Relaxed crystal structures

VPt5 (Cmmm), relaxed in OFR2:
{"group": "Cmmm", "cell": {"a": 3.847, "b": 11.675, "c": 3.922}, "sites": [["V", "2a", 0, 0, 0], ["Pt", "2c", 0.5, 0, 0.5], ["Pt", "4i", 0, 0.3423, 0], ["Pt", "4j", 0, 0.1629, 0.5]]}
